Relaxed structures from a DFT study of a free-standing 0.8 nm thick (110) film of CoAl (Pm-3m); 4 atomic layers, with 8.9 H atoms/nm² adsorbed in an ordered layer on the top face

They can include metastable forms, forms that only their symmetry keeps from distorting, and reference structures, such as a clean host or a free molecule. Many lattices were held, and may come from another functional.

A film (4 Al, 4 Co and 1 H atoms), relaxed in PBEsol:
9
Lattice="2.8232 0 0 0 3.9926 0 0 0 21" pbc="T T F"
Al 1.421 0.073 7.416
Co 0.009 2.07 7.59
Co 0.01 0.067 9.508
Al 1.421 2.067 9.512
Al 1.423 0.073 11.489
Co 0.01 2.06 11.502
Co 0.016 0.151 13.406
Al 1.423 2.157 13.606
H 0.049 3.319 14.7

A film (4 Al, 4 Co and 1 H atoms), relaxed in PBEsol:
9
Lattice="2.8232 0 0 0 3.9926 0 0 0 21" pbc="T T F"
Al 1.347 0.081 7.399
Co 2.759 2.078 7.581
Co 2.759 0.081 9.5
Al 1.347 2.078 9.499
Al 1.347 0.081 11.475
Co 2.759 2.078 11.499
Co 2.759 0.081 13.466
Al 1.347 2.078 13.545
H 1.347 0.081 14.429
